Relaxed structures from a DFT study of interstitial H in Ta2O5 (C2/c)

They can include metastable forms and reference structures, such as a clean host or a free molecule. Learned potentials proposed many of the starting structures, and made any amorphous part.

A periodic cell (HO50Ta20, charge +1), relaxed in r2SCAN:
71
Lattice="6.4114 -7.3006 0.0282 -7.7548 -2.4335 5.341 -5.068 -7.3006 -5.3974" pbc="T T T"
Ta -0.759 -13.404 -4.121
O -5.392 -6.813 -4.067
Ta -3.641 -10.977 -3.972
Ta -3.626 -6.102 -3.968
O -1.782 -14.947 -3.383
O -1.777 -10.068 -3.389
O -4.295 -9.472 -2.852
O 2.119 -11.911 -2.798
O -0.758 -12.418 -2.573
O -7.174 -10.002 -2.58
O -0.76 -7.563 -2.548
O -3.263 -11.813 -2.023
O 3.136 -9.383 -2.007
O -3.271 -6.954 -2.028
Ta -1.441 -10.889 -1.489
Ta -7.837 -8.493 -1.468
O -6.048 -12.636 -1.356
O 0.347 -10.232 -1.363
O -6.068 -7.774 -1.383
Ta -1.433 -6.077 -1.437
Ta -4.272 -13.361 -1.285
Ta 2.155 -10.889 -1.272
Ta -4.298 -8.487 -1.3
O 0.333 -5.35 -1.329
Ta 2.09 -6.104 -1.213
O -2.443 -14.246 -0.702
O -8.855 -11.816 -0.722
O -2.454 -9.391 -0.685
O 3.956 -6.957 -0.668
O -2.541 -4.568 -0.674
O -4.967 -9.977 -0.173
O -4.95 -14.84 -0.149
O 1.435 -7.597 -0.136
O -5.173 -5.092 -0.109
H -6.197 -4.867 -0.058
O 1.449 -2.698 -0.133
O -7.841 -14.332 0.105
O -1.285 -11.935 0.08
O -7.84 -9.449 0.11
O -1.43 -7.04 0.134
O -1.451 -2.194 0.106
O -10.349 -10.068 0.645
O -3.888 -12.467 0.651
O -3.949 -7.622 0.654
O 2.459 -5.218 0.695
O -3.958 -2.787 0.669
Ta -8.504 -10.954 1.21
Ta -8.53 -6.096 1.218
O -6.729 -11.668 1.305
Ta -2.089 -8.535 1.255
O -6.726 -6.798 1.333
O -0.343 -4.384 1.329
Ta -2.119 -3.669 1.252
Ta -4.963 -10.937 1.391
O -0.327 -9.257 1.36
Ta 1.448 -8.547 1.459
Ta -4.946 -6.191 1.54
O -3.124 -10.062 1.995
O -9.524 -7.622 1.969
O -3.146 -5.215 1.991
O -5.634 -9.457 2.524
O 0.774 -7.027 2.546
O -5.644 -4.609 2.546
O -2.113 -7.547 2.813
O -8.51 -5.1 2.764
O -4.627 -6.964 3.376
O -4.613 -2.085 3.353
Ta -2.755 -10.912 3.934
O -0.995 -10.205 4.047
Ta -2.738 -6.049 3.953
Ta -5.631 -3.631 4.101

A periodic cell (HO50Ta20, charge -1), relaxed in r2SCAN:
71
Lattice="6.4114 -7.3006 0.0282 -7.7548 -2.4335 5.341 -5.068 -7.3006 -5.3974" pbc="T T T"
Ta -0.782 -13.456 -4.134
Ta -3.648 -10.969 -3.976
O -5.41 -6.829 -4.043
Ta -3.645 -6.092 -3.967
O -1.803 -10.112 -3.369
O -1.814 -14.938 -3.328
O 2.106 -11.912 -2.796
O -4.286 -9.464 -2.838
O -0.795 -12.451 -2.571
O -7.174 -9.919 -2.557
O -0.776 -7.569 -2.551
O -3.325 -11.808 -2.02
O 3.104 -9.397 -1.988
O -3.282 -6.956 -2.008
O -6.16 -12.582 -1.351
Ta -1.443 -10.953 -1.45
O -6.051 -7.763 -1.388
Ta -1.438 -6.056 -1.425
Ta -4.4 -13.304 -1.313
O 0.324 -10.244 -1.334
Ta -4.304 -8.487 -1.27
Ta -7.876 -8.402 -1.326
O 0.345 -5.398 -1.298
Ta 2.116 -10.941 -1.228
Ta 2.136 -6.108 -1.244
O -2.631 -14.162 -0.816
O -8.936 -11.896 -0.686
O -2.454 -9.416 -0.684
O 3.95 -6.987 -0.662
O -2.466 -4.528 -0.693
O -5.021 -14.842 -0.156
O -4.986 -9.996 -0.151
O -4.984 -5.138 -0.156
O 1.451 -7.588 -0.103
O 1.396 -2.688 -0.136
O -7.861 -9.696 0.021
O -7.837 -14.354 0.14
O -1.421 -11.972 0.096
O -1.439 -7.046 0.131
O -1.446 -2.177 0.121
H -7.583 -7.693 0.325
O -3.971 -12.517 0.647
O -10.375 -10.074 0.669
O -3.937 -7.642 0.674
O 2.454 -5.212 0.7
O -3.963 -2.776 0.693
Ta -8.466 -6.247 1.073
Ta -8.513 -11.015 1.245
Ta -2.118 -8.537 1.254
Ta -2.118 -3.597 1.312
O -6.742 -11.725 1.363
Ta -4.968 -10.998 1.397
O -0.341 -9.252 1.355
O -0.352 -4.364 1.37
Ta 1.427 -8.526 1.486
Ta -4.898 -6.046 1.451
O -6.64 -6.641 1.621
O -9.551 -7.667 1.943
O -3.143 -10.083 1.984
O -3.097 -5.188 2.025
O -5.657 -9.482 2.521
O 0.682 -7.009 2.53
O -5.544 -4.49 2.533
O -8.558 -5.182 2.72
O -2.112 -7.566 2.822
O -4.601 -6.974 3.381
O -4.639 -2.026 3.413
Ta -2.742 -11.047 3.85
O -1.015 -10.231 4.014
Ta -2.822 -6.094 3.975
Ta -5.636 -3.599 4.122

A periodic cell (HO50Ta20, charge +1), relaxed in r2SCAN:
71
Lattice="6.4114 -7.3006 0.0282 -7.7548 -2.4335 5.341 -5.068 -7.3006 -5.3974" pbc="T T T"
Ta -0.764 -13.404 -4.109
O -5.399 -6.802 -4.058
Ta -3.625 -10.969 -3.971
Ta -3.623 -6.091 -3.968
O -1.787 -14.951 -3.389
O -1.779 -10.08 -3.384
O -4.296 -9.465 -2.856
O 2.116 -11.904 -2.793
O -7.171 -9.988 -2.587
O -0.77 -7.561 -2.551
O -0.743 -12.446 -2.526
O -3.269 -11.819 -2.027
O 3.134 -9.368 -2.006
O -3.279 -6.953 -2.019
Ta -7.833 -8.492 -1.461
O -6.056 -12.639 -1.362
Ta -1.437 -10.914 -1.44
O -6.062 -7.736 -1.367
Ta -1.442 -6.067 -1.433
Ta -4.277 -13.362 -1.286
Ta 2.162 -10.861 -1.273
O 0.351 -10.242 -1.337
Ta -4.287 -8.496 -1.292
O 0.335 -5.359 -1.33
Ta 2.089 -6.115 -1.213
H -5.671 -5.727 -0.861
O -2.449 -14.252 -0.701
O -8.86 -11.82 -0.731
O -2.457 -9.377 -0.695
O 3.961 -6.948 -0.664
O -2.495 -4.532 -0.687
O -5.074 -5.247 -0.258
O -4.963 -14.852 -0.16
O -4.978 -9.992 -0.188
O 1.441 -7.61 -0.138
O 1.453 -2.704 -0.146
O -7.852 -14.326 0.114
O -1.439 -11.9 0.122
O -7.843 -9.461 0.103
O -1.449 -7.027 0.139
O -1.471 -2.169 0.119
O -10.358 -10.07 0.637
O -3.944 -12.499 0.668
O -3.966 -7.646 0.679
O 2.461 -5.22 0.7
O -3.993 -2.838 0.669
Ta -8.516 -10.965 1.223
Ta -8.538 -6.083 1.226
O -6.739 -11.666 1.317
Ta -2.111 -8.527 1.255
O -6.73 -6.787 1.306
O -0.335 -4.375 1.335
Ta -2.108 -3.67 1.25
Ta -4.969 -10.942 1.383
O -0.34 -9.245 1.356
Ta 1.435 -8.556 1.461
Ta -4.962 -6.166 1.546
O -3.13 -10.071 1.991
O -9.538 -7.631 1.965
O -3.147 -5.212 1.976
O -5.638 -9.459 2.524
O 0.768 -7.038 2.548
O -5.636 -4.58 2.509
O -2.122 -7.551 2.821
O -8.52 -5.117 2.791
O -4.641 -6.965 3.357
O -4.611 -2.086 3.353
Ta -2.755 -10.906 3.937
O -0.991 -10.207 4.044
Ta -2.743 -6.053 3.955
Ta -5.628 -3.627 4.101

A periodic cell (HO120Ta48, charge +1), relaxed in r2SCAN:
169
Lattice="-12.8228 0 -0.0563 -3.7247 7.3006 -10.7666 -3.7247 -7.3006 -10.7666" pbc="T T T"
O -17.817 -0.341 -20.89
O -7.787 0.495 -20.187
O -10.579 -0.344 -19.544
O -13.092 0.271 -19.01
O -15.983 -0.266 -18.736
O -12.067 -2.084 -18.178
O -18.494 0.341 -18.202
Ta -10.23 -1.197 -17.595
Ta -16.65 1.227 -17.624
O -8.451 -0.454 -17.492
O -14.876 1.94 -17.526
Ta -6.675 -1.216 -17.414
Ta -13.099 1.229 -17.439
H -8.054 1.561 -17
O -17.666 -2.083 -16.882
O -11.251 0.346 -16.86
O -17.708 2.768 -16.882
O -7.459 2.048 -16.393
O -7.358 -2.703 -16.294
O -13.761 -0.27 -16.325
O -16.659 0.271 -16.051
O -10.232 -2.163 -16.029
O -10.231 2.697 -16.038
O -12.743 -2.777 -15.496
O -12.742 2.091 -15.49
O -6.348 -0.349 -15.448
Ta -10.905 -3.669 -14.912
Ta -17.314 -1.24 -14.936
Ta -10.926 1.212 -14.91
O -15.544 2.933 -14.857
Ta -17.319 3.632 -14.947
O -9.129 -4.374 -14.816
O -15.54 -1.938 -14.842
Ta -13.762 -1.238 -14.756
O -9.118 0.503 -14.822
Ta -13.767 3.647 -14.759
Ta -7.352 -3.676 -14.725
Ta -7.351 1.128 -14.585
O -11.92 -0.343 -14.174
O -5.531 2.082 -14.163
O -11.924 4.528 -14.177
O -5.513 -2.779 -14.143
O -14.434 -4.596 -13.638
O -8.021 -2.169 -13.602
O -14.425 0.279 -13.65
O -8.02 2.717 -13.628
O -14.436 5.141 -13.643
O -17.322 -5.14 -13.37
O -17.329 -0.259 -13.369
O -17.329 4.598 -13.382
O -10.909 -2.7 -13.344
O -10.906 2.172 -13.344
O -7.008 -4.523 -12.778
O -13.419 -2.082 -12.808
O -7.022 0.338 -12.774
O -13.409 2.792 -12.815
O -7.007 5.214 -12.786
Ta -11.578 -6.059 -12.223
Ta -5.163 -3.639 -12.197
O -16.214 -2.924 -12.164
Ta -11.579 -1.202 -12.226
Ta -5.13 1.249 -12.185
O -16.197 1.962 -12.166
Ta -11.574 3.685 -12.227
Ta -5.167 6.109 -12.202
O -9.799 -5.359 -12.129
Ta -14.437 -3.629 -12.072
O -9.799 -0.497 -12.13
Ta -14.415 1.248 -12.084
O -9.795 4.383 -12.138
Ta -14.437 6.109 -12.072
Ta -8.025 -6.068 -12.042
Ta -8.045 -1.247 -12.008
Ta -8.023 3.679 -12.04
O -12.597 -4.516 -11.484
O -6.185 -2.092 -11.456
O -12.592 0.353 -11.494
O -6.178 2.778 -11.471
O -12.593 5.221 -11.488
O -15.111 -0.258 -10.984
O -15.101 4.603 -10.957
O -15.108 -5.126 -10.948
O -8.709 -2.727 -10.921
O -8.684 2.163 -10.939
O -8.691 7.031 -10.927
O -11.584 -7.025 -10.654
O -11.58 -2.163 -10.655
O -11.576 2.711 -10.663
O -5.171 -4.596 -10.623
O -5.163 0.272 -10.631
O -5.168 5.135 -10.639
O -7.678 -5.217 -10.087
O -14.092 -2.767 -10.125
O -7.677 -0.351 -10.095
O -14.085 2.091 -10.13
O -7.677 4.52 -10.104
Ta -5.837 -6.101 -9.51
Ta -12.256 -3.664 -9.542
Ta -5.837 -1.238 -9.512
O -10.467 0.499 -9.454
Ta -12.242 1.208 -9.547
Ta -5.832 3.637 -9.514
Ta -12.248 6.069 -9.543
Ta -15.106 -6.101 -9.387
O -10.481 -4.378 -9.438
O -4.056 -1.932 -9.426
Ta -15.107 -1.208 -9.417
Ta -8.691 1.206 -9.361
O -4.058 2.927 -9.428
Ta -15.102 3.631 -9.392
O -10.472 5.364 -9.449
Ta -8.694 6.067 -9.357
Ta -8.705 -3.689 -9.336
O -13.274 -5.206 -8.797
O -6.85 -2.788 -8.775
O -13.262 -0.338 -8.811
O -6.849 2.092 -8.781
O -13.269 4.527 -8.804
O -2.958 -4.6 -8.194
O -9.358 -2.166 -8.239
O -2.949 0.279 -8.226
O -9.359 2.707 -8.248
O -2.962 5.133 -8.216
O -12.259 -2.692 -7.974
O -12.248 2.17 -7.976
O -5.816 -5.152 -7.92
O -5.839 -0.269 -7.947
O -5.827 4.609 -7.948
O -14.764 -2.061 -7.461
O -8.345 -4.524 -7.407
O -8.345 0.351 -7.417
O -14.759 2.782 -7.442
Ta -12.895 -1.171 -6.868
Ta -12.917 3.67 -6.859
Ta -6.509 -3.617 -6.833
O -11.131 -0.476 -6.762
Ta -6.506 1.24 -6.831
O -11.142 4.376 -6.765
Ta -2.909 -3.558 -6.673
O -4.722 -2.941 -6.733
Ta -9.354 -1.19 -6.675
Ta -2.952 1.239 -6.651
O -4.728 1.941 -6.738
Ta -9.365 3.671 -6.676
O -7.522 -2.081 -6.092
O -13.932 0.353 -6.128
O -7.523 2.783 -6.093
O -10.036 -2.695 -5.563
O -10.032 2.169 -5.558
O -3.612 -0.28 -5.537
O -12.955 -2.166 -5.309
O -6.51 0.275 -5.262
O -12.925 2.704 -5.29
O -2.651 -2.831 -4.71
O -9.02 -0.342 -4.729
O -2.612 2.085 -4.701
Ta -13.591 1.199 -4.175
O -5.407 -1.935 -4.055
Ta -7.182 -1.222 -4.14
O -11.815 0.495 -4.085
Ta -3.633 -1.233 -3.961
Ta -10.039 1.204 -3.989
O -1.786 -0.354 -3.39
O -8.197 2.091 -3.405
O -4.298 0.267 -2.849
O -7.182 -0.263 -2.57
O -9.693 0.349 -2.042
O -12.488 -0.49 -1.401
O -2.456 0.348 -0.694

A periodic cell (HO120Ta48, charge -1), relaxed in r2SCAN:
169
Lattice="-12.8228 0 -0.0563 -3.7247 7.3006 -10.7666 -3.7247 -7.3006 -10.7666" pbc="T T T"
O -17.828 -0.353 -20.893
O -7.796 0.491 -20.199
O -10.586 -0.344 -19.541
O -13.092 0.283 -19.019
O -15.976 -0.278 -18.761
O -12.08 -2.087 -18.175
O -18.496 0.339 -18.229
Ta -16.648 1.224 -17.651
Ta -10.237 -1.199 -17.598
O -8.46 -0.494 -17.513
Ta -13.084 1.257 -17.454
O -14.875 1.925 -17.517
Ta -6.683 -1.198 -17.431
O -17.67 -2.098 -16.899
O -11.249 0.355 -16.869
O -17.659 2.765 -16.902
O -7.36 -2.706 -16.312
O -13.749 -0.256 -16.343
O -7.348 2.157 -16.302
O -16.661 0.256 -16.081
O -10.243 -2.159 -16.029
O -10.206 2.705 -16.005
O -12.753 -2.774 -15.503
O -6.34 -0.353 -15.478
O -12.735 2.097 -15.5
Ta -17.328 -1.242 -14.953
Ta -17.305 3.639 -14.953
Ta -10.916 -3.682 -14.919
O -15.546 -1.937 -14.869
Ta -10.901 1.195 -14.922
O -9.14 -4.379 -14.836
Ta -7.357 -3.684 -14.755
Ta -13.771 -1.225 -14.778
O -9.127 0.483 -14.826
O -15.528 2.931 -14.849
Ta -13.754 3.645 -14.762
Ta -7.351 1.196 -14.734
O -5.53 -2.783 -14.17
O -11.925 -0.348 -14.189
O -5.511 2.086 -14.159
O -11.919 4.535 -14.161
O -14.508 -4.564 -13.679
O -14.438 0.281 -13.665
O -8.025 -2.176 -13.62
O -8.025 2.695 -13.611
O -14.429 5.145 -13.648
O -17.34 -5.146 -13.402
O -10.913 -2.695 -13.364
O -17.324 -0.264 -13.392
O -17.317 4.596 -13.38
O -10.907 2.15 -13.347
O -7.029 -4.523 -12.795
O -13.449 -2.059 -12.837
O -7.006 0.341 -12.787
O -13.414 2.767 -12.823
O -7.005 5.201 -12.778
Ta -11.58 -1.198 -12.251
O -9.78 -5.337 -12.171
Ta -5.21 -3.657 -12.219
O -16.301 -2.86 -12.196
Ta -5.168 1.243 -12.219
O -16.213 1.945 -12.178
Ta -11.58 3.655 -12.236
Ta -5.168 6.104 -12.2
Ta -11.602 -5.973 -12.113
Ta -14.53 -3.57 -12.12
Ta -8.028 -1.211 -12.051
O -9.806 -0.494 -12.147
Ta -14.439 1.231 -12.084
O -9.806 4.373 -12.129
Ta -14.43 6.106 -12.072
Ta -8.035 -6.069 -12.034
Ta -8.03 3.666 -12.044
O -12.766 -4.432 -11.622
O -6.197 -2.092 -11.462
O -12.594 0.335 -11.499
O -6.185 2.779 -11.466
O -12.644 5.141 -11.491
O -15.161 -5.104 -10.979
O -15.105 -0.274 -10.978
O -15.132 4.596 -10.956
O -8.698 -2.695 -10.927
O -8.687 2.165 -10.919
O -8.713 7.032 -10.92
O -11.592 -7.255 -10.755
O -11.555 -2.23 -10.719
O -11.572 2.688 -10.664
O -5.172 -4.604 -10.641
O -5.155 0.276 -10.648
O -5.168 5.131 -10.633
H -11.287 -5.252 -10.459
O -14.103 -2.781 -10.17
O -7.666 -5.209 -10.098
O -7.67 -0.341 -10.101
O -14.088 2.08 -10.139
O -7.681 4.524 -10.098
Ta -12.193 -3.797 -9.7
Ta -12.243 1.192 -9.551
Ta -5.848 -6.092 -9.503
Ta -5.815 -1.216 -9.527
O -10.466 0.487 -9.457
Ta -5.838 3.632 -9.518
Ta -12.243 6.014 -9.546
Ta -15.122 -6.096 -9.426
O -4.052 -1.942 -9.439
Ta -15.089 -1.257 -9.413
Ta -8.688 1.192 -9.351
O -4.071 2.91 -9.427
Ta -15.116 3.617 -9.399
O -10.463 5.318 -9.411
Ta -8.701 6.061 -9.352
Ta -8.617 -3.607 -9.318
O -10.36 -4.198 -9.148
O -13.271 -5.239 -8.85
O -6.788 -2.767 -8.754
O -13.261 -0.354 -8.834
O -6.85 2.094 -8.777
O -13.284 4.486 -8.807
O -2.953 -4.609 -8.222
O -9.237 -2.05 -8.235
O -2.944 0.256 -8.238
O -9.367 2.701 -8.244
O -2.962 5.122 -8.222
O -12.282 -2.747 -8.062
O -5.829 -0.253 -7.956
O -12.246 2.152 -7.98
O -5.828 -5.123 -7.938
O -5.843 4.599 -7.948
O -14.774 -2.099 -7.465
O -8.302 -4.503 -7.375
O -8.331 0.391 -7.391
O -14.76 2.761 -7.449
Ta -12.866 -1.304 -6.95
Ta -12.931 3.651 -6.864
Ta -6.487 -3.607 -6.792
O -11.13 -0.51 -6.788
Ta -6.482 1.245 -6.821
O -11.153 4.362 -6.768
Ta -2.938 -3.639 -6.656
O -4.705 -2.917 -6.722
Ta -2.917 1.188 -6.656
O -4.7 1.924 -6.738
Ta -9.375 3.661 -6.673
Ta -9.334 -1.162 -6.643
O -7.499 -2.073 -6.062
O -13.923 0.301 -6.137
O -7.521 2.789 -6.093
O -10.02 -2.698 -5.568
O -3.63 -0.289 -5.532
O -10.024 2.162 -5.545
O -12.908 -2.197 -5.325
O -6.5 0.284 -5.251
O -12.924 2.684 -5.3
O -2.602 -2.789 -4.705
O -9.014 -0.326 -4.699
O -2.61 2.075 -4.709
Ta -13.587 1.161 -4.203
Ta -7.182 -1.181 -4.081
O -11.806 0.482 -4.076
O -5.409 -1.93 -4.026
Ta -3.63 -1.245 -3.96
Ta -10.04 1.22 -3.953
O -1.782 -0.365 -3.383
O -8.216 2.113 -3.369
O -4.277 0.259 -2.837
O -7.175 -0.202 -2.551
O -9.712 0.376 -2.01
O -12.489 -0.499 -1.397
O -2.459 0.337 -0.69

A periodic cell (HO50Ta20, charge +1), relaxed in r2SCAN:
71
Lattice="6.4114 -7.3006 0.0282 -7.7548 -2.4335 5.341 -5.068 -7.3006 -5.3974" pbc="T T T"
Ta -0.793 -13.391 -4.135
O -5.429 -6.804 -4.088
Ta -3.641 -10.974 -3.953
Ta -3.658 -6.097 -3.989
O -1.82 -14.936 -3.394
O -1.801 -10.066 -3.397
O -4.316 -9.455 -2.861
O 2.099 -11.894 -2.841
O -0.78 -12.421 -2.57
O -7.193 -9.963 -2.603
O -0.768 -7.534 -2.591
O -3.289 -11.808 -2.034
O 3.126 -9.38 -2.015
O -3.281 -6.939 -2.041
Ta -1.441 -10.917 -1.457
Ta -7.82 -8.465 -1.46
Ta -1.46 -6.017 -1.502
O -6.079 -12.624 -1.367
O 0.327 -10.196 -1.366
O -6.065 -7.75 -1.37
O 0.324 -5.353 -1.369
Ta -4.304 -13.354 -1.285
Ta 2.098 -10.912 -1.286
Ta -4.288 -8.482 -1.299
Ta 2.132 -6.005 -1.291
O -2.462 -14.238 -0.711
O -8.884 -11.812 -0.739
O -2.464 -9.371 -0.717
O 3.852 -6.989 -0.659
O -2.475 -4.515 -0.702
O -4.981 -14.854 -0.178
O -4.974 -9.953 -0.157
O -4.988 -5.101 -0.189
O 1.417 -2.719 -0.15
O 1.223 -7.515 -0.099
H 0.204 -7.348 -0.083
O -7.884 -14.35 0.057
O -1.446 -11.877 0.119
O -7.857 -9.454 0.083
O -1.317 -7.067 0.058
O -1.449 -2.161 0.117
O -10.379 -10.074 0.62
O -3.908 -7.587 0.639
O -3.964 -2.746 0.638
O -3.957 -12.489 0.657
O 2.437 -5.208 0.684
Ta -8.532 -10.959 1.202
Ta -2.138 -8.52 1.233
Ta -8.521 -6.077 1.199
Ta -2.11 -3.656 1.241
O -6.754 -11.666 1.288
O -0.332 -9.217 1.342
O -6.749 -6.796 1.295
O -0.346 -4.377 1.339
Ta -4.987 -10.959 1.387
Ta -4.984 -6.061 1.375
Ta 1.451 -8.615 1.559
O -9.553 -7.624 1.933
O -3.136 -10.044 1.98
O -3.143 -5.181 1.98
O -5.654 -9.475 2.544
O -5.653 -4.581 2.509
O 0.748 -7.029 2.557
O -2.114 -7.523 2.777
O -8.535 -5.116 2.777
O -4.639 -6.939 3.315
O -4.647 -2.087 3.354
Ta -2.799 -10.931 3.92
Ta -2.771 -6.031 3.917
O -1.029 -10.207 4.021
Ta -5.685 -3.662 4.114

A periodic cell (HO50Ta20, charge +1), relaxed in r2SCAN:
71
Lattice="6.4114 -7.3006 0.0282 -7.7548 -2.4335 5.341 -5.068 -7.3006 -5.3974" pbc="T T T"
Ta -0.873 -13.341 -4.131
H -5.409 -7.947 -4.102
O -5.407 -6.956 -4.055
Ta -3.528 -6.038 -3.955
Ta -3.656 -10.925 -3.946
O -1.776 -14.938 -3.387
O -1.792 -10.074 -3.371
O -4.323 -9.412 -2.872
O 2.047 -11.941 -2.826
O -0.77 -12.429 -2.55
O -7.178 -9.988 -2.59
O -0.772 -7.558 -2.553
O -3.282 -11.801 -2.021
O 3.128 -9.408 -2.002
O -3.273 -6.948 -1.999
Ta -7.853 -8.5 -1.461
O -6.071 -12.662 -1.368
Ta -1.44 -10.902 -1.435
O -6.074 -7.786 -1.363
Ta -1.429 -6.079 -1.404
Ta -4.288 -13.35 -1.294
Ta 2.111 -10.942 -1.256
O 0.341 -10.223 -1.345
Ta -4.299 -8.474 -1.253
Ta 2.109 -6.077 -1.285
O 0.339 -5.353 -1.343
O -2.459 -14.25 -0.701
O -8.872 -11.833 -0.716
O -2.453 -9.377 -0.696
O 3.948 -6.954 -0.683
O -2.449 -4.511 -0.709
O -4.97 -14.87 -0.171
O -4.958 -10.011 -0.18
O -4.958 -5.137 -0.157
O 1.448 -7.562 -0.14
O 1.44 -2.694 -0.131
O -7.796 -14.361 0.12
O -1.434 -11.886 0.134
O -7.868 -9.466 0.106
O -1.43 -7.029 0.162
O -1.423 -2.122 0.164
O -10.382 -10.075 0.644
O -3.95 -12.52 0.66
O -3.948 -7.649 0.673
O 2.458 -5.208 0.712
O -3.951 -2.779 0.654
Ta -8.52 -10.971 1.224
Ta -8.493 -6.075 1.2
Ta -2.123 -3.667 1.246
O -6.75 -11.684 1.307
O -0.332 -9.249 1.34
Ta -2.108 -8.543 1.268
O -6.738 -6.815 1.311
O -0.342 -4.368 1.343
Ta -4.972 -10.981 1.387
Ta 1.437 -8.535 1.424
Ta -4.964 -6.097 1.415
O -9.545 -7.649 1.941
O -3.136 -10.084 1.985
O -3.123 -5.209 2.001
O -5.652 -9.474 2.499
O 0.783 -7.031 2.546
O -5.641 -4.603 2.527
O -2.11 -7.57 2.827
O -8.53 -5.143 2.787
O -4.623 -2.086 3.346
O -4.616 -6.959 3.364
Ta -2.794 -10.936 3.921
Ta -2.775 -6.069 3.944
O -1.015 -10.237 4.026
Ta -5.639 -3.622 4.084

A periodic cell (HO50Ta20, charge +1), relaxed in r2SCAN:
71
Lattice="6.4114 -7.3006 0.0282 -7.7548 -2.4335 5.341 -5.068 -7.3006 -5.3974" pbc="T T T"
Ta -0.785 -13.397 -4.096
O -5.399 -6.754 -4.071
Ta -3.615 -6.084 -3.964
Ta -3.637 -10.956 -3.95
O -1.76 -14.976 -3.385
O -1.777 -10.097 -3.369
O 2.123 -11.879 -2.827
O -4.292 -9.459 -2.835
O -7.128 -10.104 -2.573
O -0.774 -7.577 -2.541
O -0.87 -12.525 -2.442
O -3.309 -11.791 -1.989
O 3.14 -9.377 -1.98
O -3.285 -6.933 -2.03
Ta -7.797 -8.674 -1.534
H -1.727 -13.498 -1.387
O -6.129 -12.628 -1.378
Ta -1.464 -10.877 -1.406
O 0.322 -10.216 -1.367
O -6.087 -7.795 -1.401
Ta -1.435 -6.088 -1.439
Ta -4.384 -13.312 -1.295
Ta 2.096 -10.91 -1.257
Ta -4.313 -8.47 -1.274
O 0.325 -5.341 -1.345
Ta 2.088 -6.054 -1.237
O -2.293 -14.137 -0.829
O -8.881 -11.809 -0.711
O -2.463 -9.354 -0.686
O -2.459 -4.518 -0.71
O 3.948 -6.93 -0.636
O -4.852 -14.855 -0.181
O -4.967 -9.985 -0.158
O -4.974 -5.122 -0.174
O 1.437 -7.561 -0.131
O 1.437 -2.695 -0.125
O -7.873 -9.449 0.13
O -7.875 -14.298 0.159
O -1.459 -11.845 0.171
O -1.455 -7.01 0.151
O -1.452 -2.155 0.16
O -3.947 -12.511 0.661
O -10.371 -10.08 0.655
O -3.964 -7.631 0.672
O 2.451 -5.207 0.716
O -3.958 -2.777 0.673
Ta -8.526 -10.982 1.227
Ta -2.112 -3.733 1.18
O -6.742 -11.656 1.312
O -0.344 -9.223 1.348
Ta -2.121 -8.517 1.275
O -6.761 -6.779 1.311
Ta -8.53 -6.045 1.287
O -0.335 -4.396 1.326
Ta -4.965 -10.947 1.413
Ta 1.434 -8.527 1.439
Ta -4.988 -6.081 1.399
O -3.127 -10.069 2.006
O -9.524 -7.623 1.95
O -3.14 -5.217 1.986
O -5.635 -9.46 2.539
O -5.642 -4.585 2.536
O 0.781 -7.014 2.555
O -2.12 -7.564 2.85
O -8.501 -5.113 2.845
O -4.639 -6.943 3.365
O -4.618 -2.077 3.363
Ta -2.802 -10.9 3.975
O -1.019 -10.2 4.049
Ta -2.842 -6.078 3.955
Ta -5.669 -3.624 4.106

A periodic cell (HO50Ta20, charge -1), relaxed in r2SCAN:
71
Lattice="6.4114 -7.3006 0.0282 -7.7548 -2.4335 5.341 -5.068 -7.3006 -5.3974" pbc="T T T"
Ta -0.533 -13.393 -4.167
H 1.03 -12.481 -4.093
Ta -3.579 -10.997 -3.983
O -5.393 -7.269 -4.018
Ta -3.839 -6.086 -3.932
O -1.753 -14.937 -3.364
O -1.78 -10.086 -3.398
O -4.277 -9.53 -2.811
O 2.248 -11.853 -2.71
O -0.741 -12.462 -2.563
O -7.152 -9.996 -2.579
O -0.784 -7.564 -2.562
O -3.268 -11.849 -2.014
O 3.132 -9.351 -1.976
O -3.31 -6.95 -2.036
Ta -1.432 -10.978 -1.455
Ta -7.824 -8.467 -1.493
Ta -1.457 -6.047 -1.469
O -6.073 -12.63 -1.385
Ta -4.316 -13.377 -1.253
O 0.329 -10.217 -1.337
Ta -4.275 -8.521 -1.282
O -6.053 -7.79 -1.333
O 0.34 -5.373 -1.349
Ta 2.117 -10.871 -1.172
Ta 2.128 -6.035 -1.219
O -8.87 -11.781 -0.765
O -2.452 -14.246 -0.701
O -2.446 -9.399 -0.704
O 4.013 -6.937 -0.661
O -2.435 -4.515 -0.668
O -4.961 -14.902 -0.185
O 1.482 -7.577 -0.151
O -4.978 -5.116 -0.165
O -4.969 -10 -0.146
O 1.453 -2.709 -0.144
O -8.002 -14.269 -0.009
O -1.455 -11.905 0.129
O -7.861 -9.444 0.09
O -1.458 -7.036 0.092
O -1.433 -2.187 0.1
O -10.396 -10.082 0.617
O -3.976 -12.518 0.681
O -3.951 -7.639 0.663
O 2.467 -5.235 0.687
O -3.933 -2.762 0.689
Ta -8.579 -10.917 1.189
Ta -2.084 -8.544 1.23
Ta -8.564 -6.135 1.218
Ta -2.062 -3.661 1.244
O -6.778 -11.648 1.299
O -0.299 -9.197 1.345
O -6.768 -6.811 1.296
O -0.308 -4.386 1.336
Ta -5.011 -10.959 1.424
Ta -5.001 -6.11 1.39
Ta 1.497 -8.475 1.458
O -3.132 -5.191 1.95
O -3.113 -10.073 1.979
O -9.549 -7.657 1.951
O -5.619 -9.46 2.549
O 0.764 -7.007 2.548
O -5.635 -4.606 2.526
O -2.106 -7.538 2.782
O -8.527 -5.14 2.776
O -4.642 -6.946 3.304
O -4.614 -2.078 3.344
Ta -2.796 -6.005 3.847
Ta -2.773 -10.932 3.909
O -1.006 -10.209 3.991
Ta -5.642 -3.604 4.092
